Relaxed point defects in Sr3TaAs3O (Pnma)

Each is one defect in a periodic cell, named by the atoms that it adds and removes. Nearby atoms may have rearranged, and its site needn't be the most stable one. Unless it was free, the lattice is the bulk crystal's, which may come from another functional.

Ta in place of one As atom (As23O8Sr24Ta9, charge -2, atomic moments summing to 1.4 μB), loosely relaxed in r2SCAN+rVV10:
64
Lattice="6.3919 -10.6808 0 -6.3919 -10.6808 0 0 0 -12.9392" pbc="T T T"
Ta -4.213 -13.354 -12.295
Ta 2.178 -13.346 -12.298
O -2.334 -13.354 -12.211
O 4.057 -13.35 -12.213
Sr 1.305 -18.685 -11.537
As 1.509 -15.502 -11.337
As -4.884 -11.195 -11.334
As 1.49 -11.192 -11.329
Sr -1.65 -11.134 -11.264
Sr 1.445 -8.011 -11.262
Sr -1.65 -4.888 -11.265
As 1.493 -4.828 -11.329
Sr -1.616 -15.571 -11.245
Sr 4.77 -11.134 -11.249
As -1.816 -8.011 -11.171
As 4.605 -8.013 -11.133
Ta 1.548 -18.701 -8.435
As 1.528 -8.01 -8.205
As -1.691 -15.476 -8.067
As -1.653 -11.187 -8.088
As 4.709 -11.222 -8.068
Sr 1.589 -11.143 -8.118
Sr -1.635 -8.017 -8.075
Sr 1.59 -4.879 -8.117
As -1.659 -4.837 -8.086
Sr 1.576 -15.571 -7.994
Sr -4.797 -11.135 -7.989
Sr 4.693 -8.005 -8.04
O 0.865 -13.313 -7.162
O 0.866 -2.709 -7.161
Ta -1.014 -13.337 -7.089
Ta -1.013 -2.685 -7.092
Ta 1.071 -18.692 -5.984
O -0.879 -18.692 -5.765
Ta 1.062 -8.012 -5.801
O -0.811 -8.012 -5.714
As 1.691 -16.451 -4.899
As -4.705 -10.252 -4.897
Sr -1.499 -16.523 -4.816
Sr -4.667 -13.35 -4.803
Sr 1.722 -13.353 -4.803
Sr -1.619 -10.209 -4.835
As 1.712 -10.174 -4.843
Sr 4.892 -10.179 -4.813
As 1.713 -5.851 -4.842
Sr -1.617 -5.816 -4.834
As -1.506 -13.341 -4.697
As -1.506 -2.681 -4.701
Sr 1.625 -16.471 -1.757
Sr -4.766 -10.23 -1.757
As -4.702 -13.36 -1.744
Sr -1.477 -13.362 -1.652
As 1.69 -13.341 -1.748
Sr 1.63 -10.217 -1.659
Sr 1.63 -5.804 -1.66
Sr -1.477 -2.661 -1.654
As -1.512 -16.529 -1.563
As -1.499 -10.171 -1.592
As 4.882 -10.173 -1.562
As -1.499 -5.851 -1.592
O -4.059 -8.01 -0.842
Ta -2.19 -8.011 -0.651
O 2.304 -8.01 -0.713
Ta 4.187 -8.011 -0.597

Ta in place of one As atom (As23O8Sr24Ta9, charge -4), relaxed in r2SCAN+rVV10:
64
Lattice="6.3919 -10.6808 0 -6.3919 -10.6808 0 0 0 -12.9392" pbc="T T T"
Ta -4.211 -13.366 -12.305
Ta 2.18 -13.34 -12.306
O -2.331 -13.36 -12.242
O 4.06 -13.346 -12.243
Sr -1.602 -15.573 -11.279
As 1.511 -15.491 -11.333
As -4.883 -11.216 -11.335
As 1.502 -11.182 -11.317
Sr -1.643 -11.135 -11.295
Sr 4.788 -11.131 -11.282
Sr -1.642 -4.889 -11.3
As 1.504 -4.845 -11.32
Sr 1.531 -18.695 -11.204
As -1.66 -8.013 -11.216
Sr 1.531 -8.012 -11.229
As 4.731 -8.01 -11.201
Sr -1.441 -8.016 -8.202
As 1.67 -8.007 -8.169
Sr -1.458 -18.686 -8.115
As -1.699 -15.469 -8.098
As -1.669 -11.152 -8.141
As 4.694 -11.229 -8.098
Sr 1.603 -11.136 -8.101
Ta -4.461 -7.999 -8.065
As -1.672 -4.871 -8.143
Sr 1.608 -4.882 -8.102
Sr 1.54 -15.578 -7.973
Sr -4.845 -11.121 -7.976
O 0.849 -13.307 -7.178
O 0.849 -2.712 -7.18
Ta -1.034 -13.311 -7.127
Ta -1.033 -2.709 -7.13
O -0.909 -18.692 -5.766
Ta 1.071 -18.689 -5.831
Ta 1.079 -8.011 -5.783
O -0.793 -8.011 -5.75
Sr -1.558 -16.508 -4.865
Sr -1.708 -10.18 -4.929
Sr 4.837 -10.192 -4.864
Sr -1.712 -5.842 -4.932
As 1.607 -16.382 -4.813
Sr -4.728 -13.362 -4.788
Sr 1.663 -13.341 -4.787
As -4.781 -10.32 -4.817
As 1.658 -10.205 -4.837
As 1.656 -5.815 -4.842
As -1.555 -13.318 -4.737
As -1.555 -2.704 -4.74
Sr 1.568 -16.495 -1.671
As -4.741 -13.36 -1.746
Sr -1.519 -13.349 -1.713
As 1.65 -13.345 -1.747
Sr -4.826 -10.209 -1.671
Sr 1.58 -10.214 -1.653
Sr 1.578 -5.811 -1.656
Sr -1.519 -2.676 -1.714
As -1.573 -16.506 -1.592
As -1.561 -10.167 -1.646
As 4.82 -10.197 -1.596
As -1.561 -5.859 -1.648
O -4.097 -8.011 -0.714
Ta -2.213 -8.012 -0.652
O 2.309 -8.012 -0.699
Ta 4.195 -8.013 -0.643

Ta in place of one As atom (As23O8Sr24Ta9, charge +3, atomic moments summing to 0.6 μB), loosely relaxed in r2SCAN+rVV10:
64
Lattice="6.3919 -10.6808 0 -6.3919 -10.6808 0 0 0 -12.9392" pbc="T T T"
Ta -4.174 -13.265 -12.461
O -2.301 -13.254 -12.281
Ta 2.199 -13.312 -12.294
O 4.069 -13.288 -12.233
As -4.828 -11.093 -11.512
Sr -1.594 -15.489 -11.379
As 1.534 -15.488 -11.342
Sr 4.834 -11.069 -11.332
Sr -1.566 -11.033 -11.321
Sr 1.465 -7.961 -11.285
Sr -1.61 -4.81 -11.305
As 1.534 -4.645 -11.251
Sr 1.486 -18.652 -11.208
As 1.563 -11.168 -11.245
As -1.716 -7.928 -11.082
As 4.722 -7.929 -11.149
Sr -4.308 -12.925 -9.124
Sr 1.415 -15.374 -8.19
As 1.392 -8.208 -8.235
As -1.902 -15.215 -8.12
Sr 1.958 -11.187 -8.109
As 5.432 -10.92 -8.056
Sr 4.556 -7.845 -8.131
As -1.842 -4.595 -8.121
Sr -1.88 -7.871 -8.011
Sr 1.352 -5.24 -8.005
As -2.331 -10.997 -7.849
O 0.737 -13.144 -7.288
Ta -4.866 -10.171 -7.338
Ta -1.135 -13.12 -7.088
O 0.928 -2.985 -7.119
Ta -0.889 -2.596 -7.085
Ta 0.951 -18.697 -5.941
O -0.918 -18.6 -5.822
Ta 0.984 -8.093 -5.819
O -0.887 -7.991 -5.71
As 1.802 -16.519 -5.156
Sr -4.582 -13.411 -4.858
As 1.639 -10.242 -4.874
As 1.745 -5.957 -4.877
Sr -1.517 -16.419 -4.793
Sr 1.714 -13.358 -4.824
As -4.82 -10.232 -4.844
As -1.492 -2.559 -4.752
As -1.454 -13.294 -4.712
Sr -1.627 -10.138 -4.696
Sr 4.744 -10.093 -4.747
Sr -1.514 -5.742 -4.742
As -4.685 -13.319 -1.867
As 1.716 -13.301 -1.752
Sr 1.639 -16.446 -1.687
Sr -1.42 -13.286 -1.684
Sr 1.637 -5.775 -1.68
Sr -1.467 -2.612 -1.676
As -1.497 -16.481 -1.619
Sr 1.639 -10.158 -1.649
Sr -4.771 -10.137 -1.647
As 4.89 -10.103 -1.585
As -1.503 -5.801 -1.565
As -1.509 -10.084 -1.542
O 2.361 -7.946 -0.685
O -4.06 -7.936 -0.643
Ta -2.188 -7.934 -0.558
Ta 4.234 -7.943 -0.617

Ta in place of one As atom (As23O8Sr24Ta9, charge +1, atomic moments summing to 0.5 μB), loosely relaxed in r2SCAN+rVV10:
64
Lattice="6.3919 -10.6808 0 -6.3919 -10.6808 0 0 0 -12.9392" pbc="T T T"
Ta -4.169 -13.269 -12.477
O -2.294 -13.251 -12.299
Ta 2.208 -13.316 -12.297
O 4.08 -13.29 -12.231
As -4.839 -11.098 -11.578
Sr -1.605 -15.479 -11.346
As 1.535 -15.487 -11.342
As 1.559 -11.169 -11.264
Sr 4.836 -11.07 -11.308
Sr -1.587 -11.035 -11.282
Sr 1.475 -7.957 -11.265
Sr -1.607 -4.811 -11.288
As 1.533 -4.641 -11.252
Sr 1.516 -18.694 -11.143
As -1.691 -7.926 -11.088
As 4.728 -7.928 -11.15
Sr -4.29 -12.833 -9.097
As 1.406 -8.182 -8.22
Sr 1.413 -15.43 -8.147
As -1.911 -15.244 -8.134
Sr 1.899 -11.165 -8.102
As 5.35 -10.953 -8.063
Sr 4.632 -7.889 -8.098
As -1.84 -4.619 -8.119
Sr -1.955 -7.909 -7.99
Sr 1.37 -5.219 -8.007
As -2.272 -11.012 -7.793
Ta -4.879 -10.067 -7.417
O 0.786 -13.171 -7.286
Ta -1.101 -13.13 -7.105
O 0.922 -2.974 -7.137
Ta -0.902 -2.602 -7.092
Ta 0.971 -18.716 -5.934
O -0.931 -18.601 -5.785
Ta 0.974 -8.078 -5.811
O -0.897 -7.985 -5.703
As 1.781 -16.48 -5.123
Sr -4.566 -13.365 -4.891
As 1.643 -10.224 -4.862
As 1.726 -5.939 -4.862
Sr -1.504 -16.423 -4.825
Sr 1.712 -13.362 -4.836
As -4.808 -10.245 -4.843
Sr 4.787 -10.107 -4.776
Sr -1.549 -5.735 -4.772
As -1.506 -2.569 -4.75
As -1.438 -13.299 -4.706
Sr -1.679 -10.151 -4.746
As -4.678 -13.327 -1.892
As 1.724 -13.307 -1.753
Sr 1.634 -16.462 -1.703
Sr -1.421 -13.282 -1.701
Sr 1.635 -10.16 -1.654
Sr -4.765 -10.133 -1.69
Sr 1.632 -5.77 -1.681
Sr -1.452 -2.607 -1.684
As -1.501 -16.485 -1.611
As 4.882 -10.101 -1.582
As -1.51 -5.8 -1.567
As -1.501 -10.078 -1.541
O 2.348 -7.947 -0.681
O -4.065 -7.939 -0.626
Ta -2.191 -7.938 -0.552
Ta 4.225 -7.945 -0.61

Ta in place of one As atom (As23O8Sr24Ta9, charge +5, atomic moments summing to 0.7 μB), loosely relaxed in r2SCAN+rVV10:
64
Lattice="6.3919 -10.6808 0 -6.3919 -10.6808 0 0 0 -12.9392" pbc="T T T"
Ta -4.167 -13.29 -12.479
O -2.298 -13.276 -12.293
Ta 2.206 -13.326 -12.294
O 4.074 -13.305 -12.232
As -4.821 -11.121 -11.51
Sr -1.589 -15.509 -11.407
As 1.543 -15.517 -11.364
Sr -1.556 -11.055 -11.356
Sr 4.841 -11.082 -11.372
Sr 1.461 -7.978 -11.308
Sr -1.6 -4.828 -11.319
As 1.543 -4.669 -11.254
Sr 1.488 -18.674 -11.243
As 1.573 -11.189 -11.226
As -1.719 -7.951 -11.07
As 4.729 -7.949 -11.134
Sr -4.356 -12.991 -9.185
Sr 1.39 -15.264 -8.288
As 1.349 -8.237 -8.252
As -1.92 -15.17 -8.112
Sr 2.016 -11.194 -8.118
Sr 4.439 -7.763 -8.147
As -1.884 -4.551 -8.11
As 5.531 -10.874 -8.044
Sr -1.841 -7.807 -8.026
Sr 1.315 -5.259 -8.014
As -2.503 -10.967 -7.79
O 0.694 -13.087 -7.298
Ta -4.891 -10.258 -7.275
Ta -1.162 -13.088 -7.079
O 0.912 -2.999 -7.12
Ta -0.892 -2.585 -7.072
Ta 0.93 -18.651 -5.878
O -0.913 -18.543 -5.858
Ta 0.976 -8.103 -5.832
O -0.893 -7.985 -5.707
As 1.84 -16.522 -5.247
Sr -4.581 -13.447 -4.855
As 1.633 -10.251 -4.891
As 1.758 -5.973 -4.902
Sr -1.552 -16.367 -4.78
Sr 1.713 -13.332 -4.81
As -4.823 -10.159 -4.788
As -1.458 -13.267 -4.712
Sr 4.699 -10.055 -4.697
Sr -1.462 -5.745 -4.694
As -1.477 -2.533 -4.746
Sr -1.596 -10.113 -4.633
As -4.667 -13.332 -1.887
As 1.731 -13.312 -1.756
Sr -1.399 -13.304 -1.676
Sr 1.656 -5.795 -1.684
Sr -1.449 -2.629 -1.659
As -1.467 -16.508 -1.643
Sr 1.661 -16.445 -1.637
Sr -4.759 -10.161 -1.582
Sr 1.652 -10.173 -1.64
As 4.905 -10.122 -1.587
As -1.488 -5.815 -1.56
As -1.496 -10.105 -1.53
O 2.389 -7.962 -0.691
Ta 4.257 -7.96 -0.617
O -4.039 -7.95 -0.646
Ta -2.169 -7.949 -0.554

Ta in place of one As atom (As23O8Sr24Ta9, charge -1, atomic moments summing to 1.9 μB), relaxed in r2SCAN+rVV10:
64
Lattice="6.3919 -10.6808 0 -6.3919 -10.6808 0 0 0 -12.9392" pbc="T T T"
Ta 2.182 -13.359 -12.291
Ta -4.209 -13.343 -12.292
O 4.059 -13.358 -12.199
O -2.332 -13.346 -12.198
Sr 1.321 -18.692 -11.677
As 1.507 -15.524 -11.342
As -4.885 -11.18 -11.341
As 1.496 -11.198 -11.334
Sr -1.65 -11.129 -11.253
Sr 1.393 -8.011 -11.26
Sr -1.65 -4.893 -11.253
As 1.497 -4.824 -11.335
Sr -1.621 -15.549 -11.216
Sr 4.77 -11.154 -11.217
As -1.849 -8.01 -11.178
As 4.639 -8.011 -11.066
Ta 1.304 -18.691 -8.556
As 1.418 -8.011 -8.232
As -1.662 -11.201 -8.07
Sr 1.572 -11.146 -8.122
Sr 1.571 -4.876 -8.122
As -1.663 -4.821 -8.069
Sr 1.59 -15.569 -8.008
As -1.686 -15.496 -8.044
As 4.707 -11.206 -8.044
Sr -4.8 -11.133 -8.008
Sr -1.792 -8.011 -8.05
Sr 4.542 -8.011 -7.958
O 0.87 -13.323 -7.16
O 0.87 -2.698 -7.16
Ta -1.006 -13.347 -7.077
Ta -1.006 -2.674 -7.077
Ta 1.032 -18.691 -6.07
Ta 1.013 -8.011 -5.82
O -0.882 -18.692 -5.724
O -0.859 -8.011 -5.71
As 1.704 -16.485 -4.946
As -4.69 -10.217 -4.946
As 1.723 -10.154 -4.861
As 1.724 -5.868 -4.862
Sr -1.484 -16.513 -4.784
Sr 1.75 -13.355 -4.81
Sr -4.642 -13.347 -4.811
Sr -1.593 -10.228 -4.82
Sr 4.907 -10.189 -4.784
Sr -1.592 -5.795 -4.82
As -1.476 -13.354 -4.68
As -1.476 -2.669 -4.68
Sr 1.679 -16.46 -1.806
Sr -4.712 -10.242 -1.805
As -4.667 -13.36 -1.749
As 1.724 -13.342 -1.749
Sr 1.66 -10.218 -1.658
Sr 1.659 -5.804 -1.659
Sr -1.447 -13.366 -1.631
As -1.458 -10.179 -1.589
As -1.459 -5.844 -1.589
Sr -1.448 -2.656 -1.631
As -1.459 -16.563 -1.518
As 4.934 -10.14 -1.519
O -4.019 -8.011 -0.918
Ta -2.155 -8.011 -0.67
O 2.326 -8.011 -0.677
Ta 4.201 -8.011 -0.54

Ta in place of one As atom (As23O8Sr24Ta9, charge -3, atomic moments summing to 0.9 μB), loosely relaxed in r2SCAN+rVV10:
64
Lattice="6.3919 -10.6808 0 -6.3919 -10.6808 0 0 0 -12.9392" pbc="T T T"
Ta -4.211 -13.367 -12.304
Ta 2.18 -13.337 -12.304
O -2.331 -13.361 -12.248
O 4.06 -13.343 -12.249
Sr -1.6 -15.567 -11.278
As 1.515 -15.487 -11.344
As -4.877 -11.218 -11.343
As 1.506 -11.174 -11.338
Sr -1.637 -11.139 -11.296
Sr 4.792 -11.138 -11.279
Sr -1.636 -4.884 -11.296
As 1.507 -4.849 -11.338
Sr 1.511 -18.692 -11.206
As -1.652 -8.011 -11.228
Sr 1.519 -8.012 -11.225
As 4.713 -8.011 -11.203
Sr -1.426 -8.011 -8.227
As 1.696 -8.011 -8.155
Sr -1.452 -18.692 -8.124
As -1.694 -15.461 -8.104
As -1.664 -11.155 -8.146
As 4.697 -11.24 -8.104
Sr 1.594 -11.138 -8.108
Ta -4.474 -8.008 -8.062
As -1.665 -4.865 -8.148
Sr 1.593 -4.883 -8.108
Sr 1.558 -15.557 -7.984
Sr -4.834 -11.141 -7.984
O 0.841 -13.292 -7.156
O 0.84 -2.728 -7.157
Ta -1.042 -13.308 -7.126
Ta -1.042 -2.713 -7.127
O -0.938 -18.692 -5.754
Ta 1.03 -18.691 -5.821
O -0.782 -8.011 -5.778
Ta 1.087 -8.01 -5.788
Sr -1.565 -16.498 -4.861
Sr -1.711 -10.168 -4.941
Sr 4.828 -10.204 -4.86
Sr -1.713 -5.853 -4.943
As 1.607 -16.405 -4.804
Sr -4.728 -13.35 -4.788
Sr 1.665 -13.351 -4.788
As -4.783 -10.294 -4.803
As 1.666 -10.188 -4.815
As 1.664 -5.833 -4.816
As -1.561 -13.314 -4.734
As -1.561 -2.707 -4.735
Sr 1.574 -16.49 -1.67
As -4.744 -13.371 -1.74
Sr -1.52 -13.348 -1.71
As 1.647 -13.334 -1.74
Sr -4.817 -10.215 -1.669
Sr 1.579 -5.813 -1.65
Sr -1.52 -2.676 -1.711
As -1.562 -16.529 -1.604
As -1.546 -10.166 -1.637
Sr 1.58 -10.21 -1.649
As 4.831 -10.175 -1.603
As -1.548 -5.858 -1.637
O -4.09 -8.012 -0.715
Ta -2.211 -8.012 -0.658
O 2.3 -8.011 -0.687
Ta 4.184 -8.012 -0.635

Ta in place of one Sr atom (As24O8Sr23Ta9, charge +3), loosely relaxed in r2SCAN+rVV10:
64
Lattice="6.3919 -10.6808 0 -6.3919 -10.6808 0 0 0 -12.9392" pbc="T T T"
Ta -4.244 -13.295 -12.298
O -2.37 -13.32 -12.248
Ta 2.131 -13.333 -12.113
O 3.997 -13.344 -12.112
Sr 1.405 -18.606 -11.369
As -4.868 -11.109 -11.355
As 1.547 -11.115 -11.361
Sr -1.638 -15.515 -11.291
Sr -1.62 -11.106 -11.347
Sr 4.788 -11.099 -11.312
Sr 1.425 -7.944 -11.317
As 1.483 -4.752 -11.255
As -1.768 -7.968 -11.171
As 4.653 -7.969 -11.186
Sr -1.645 -4.849 -11.156
As 1.488 -15.293 -10.609
As 1.405 -18.285 -8.333
As 1.41 -8.038 -8.272
Sr -4.831 -11.198 -8.197
Sr 1.631 -11.249 -8.183
Sr 4.561 -8.087 -8.158
As -1.439 -15.69 -8.061
As -1.628 -11.4 -8.131
As 4.747 -11.191 -8.055
Sr -1.789 -8.059 -8.123
Sr 1.715 -4.904 -8.097
Ta 1.508 -15.599 -8.002
As -2.281 -4.746 -7.927
O 1.043 -13.74 -7.278
O 0.763 -2.773 -7.231
Ta -0.896 -13.507 -7.133
Ta -1.102 -2.668 -7.074
Ta 0.969 -18.586 -5.933
Ta 0.986 -8.026 -5.873
O -0.891 -18.665 -5.797
O -0.888 -8.033 -5.779
As 1.63 -16.365 -5.144
As -4.639 -10.037 -5.038
As 1.696 -10.183 -4.92
As 1.634 -5.844 -4.925
Sr -1.66 -16.525 -4.773
As -1.473 -13.418 -4.786
Sr -4.7 -13.338 -4.813
Sr -1.525 -10.274 -4.831
Sr 4.834 -10.182 -4.794
Sr -1.582 -5.834 -4.765
Sr 1.758 -13.301 -4.721
As -1.493 -2.639 -4.682
Sr 1.608 -16.553 -1.908
As -4.759 -13.329 -1.753
Sr -1.552 -13.329 -1.692
Sr -4.776 -10.202 -1.692
Sr 1.615 -10.223 -1.667
Sr 1.59 -5.779 -1.666
As -1.493 -16.509 -1.592
As 1.597 -13.459 -1.566
As -1.526 -10.122 -1.631
As 4.872 -10.149 -1.608
As -1.566 -5.806 -1.586
Sr -1.541 -2.654 -1.586
O -4.09 -7.963 -0.764
O 2.321 -7.988 -0.739
Ta -2.212 -7.976 -0.638
Ta 4.192 -7.989 -0.645

Ta in place of one Sr atom (As24O8Sr23Ta9, charge +2, atomic moments summing to 0.7 μB), loosely relaxed in r2SCAN+rVV10:
64
Lattice="6.3919 -10.6808 0 -6.3919 -10.6808 0 0 0 -12.9392" pbc="T T T"
Ta -4.231 -13.295 -12.301
O -2.356 -13.315 -12.247
Ta 2.145 -13.331 -12.112
O 4.018 -13.331 -12.131
Sr 1.422 -18.55 -11.364
As -4.861 -11.107 -11.357
As 1.557 -11.091 -11.376
Sr -1.588 -15.497 -11.281
Sr -1.609 -11.101 -11.343
Sr 4.792 -11.093 -11.315
Sr 1.439 -7.945 -11.318
As 1.501 -4.758 -11.274
As -1.751 -7.956 -11.18
As 4.67 -7.957 -11.199
Sr -1.653 -4.825 -11.139
As 1.518 -15.232 -10.6
As 1.39 -18.342 -8.339
As 1.412 -8.05 -8.275
Sr 1.609 -11.286 -8.216
Sr -4.854 -11.165 -8.187
Sr 4.562 -8.096 -8.166
As -1.656 -11.38 -8.129
As 4.726 -11.203 -8.061
Sr -1.792 -8.039 -8.129
Sr 1.681 -4.908 -8.114
As -1.465 -15.7 -8.046
As -2.211 -4.786 -7.925
Ta 1.467 -15.685 -7.809
O 0.971 -13.732 -7.231
O 0.761 -2.772 -7.236
Ta -0.942 -13.504 -7.13
Ta -1.107 -2.691 -7.081
Ta 0.961 -18.589 -5.937
Ta 0.984 -8.03 -5.878
O -0.899 -18.673 -5.802
O -0.89 -8.031 -5.784
As 1.659 -16.358 -5.143
As -4.657 -10.037 -5.011
As 1.687 -10.182 -4.917
As 1.635 -5.848 -4.926
Sr -1.665 -16.523 -4.788
As -1.496 -13.41 -4.77
Sr -4.709 -13.332 -4.819
Sr -1.537 -10.269 -4.837
Sr 4.827 -10.19 -4.801
Sr -1.571 -5.809 -4.794
Sr 1.736 -13.306 -4.734
As -1.501 -2.634 -4.681
Sr 1.621 -16.542 -1.916
As -4.753 -13.328 -1.755
Sr -1.535 -13.335 -1.693
Sr -4.775 -10.2 -1.683
Sr 1.621 -10.239 -1.66
Sr 1.597 -5.778 -1.67
As -1.488 -16.518 -1.609
As 1.604 -13.464 -1.587
As 4.874 -10.154 -1.611
As -1.521 -10.129 -1.63
As -1.552 -5.819 -1.608
Sr -1.546 -2.664 -1.594
O -4.08 -7.959 -0.767
O 2.326 -7.988 -0.745
Ta 4.197 -7.992 -0.653
Ta -2.203 -7.978 -0.644
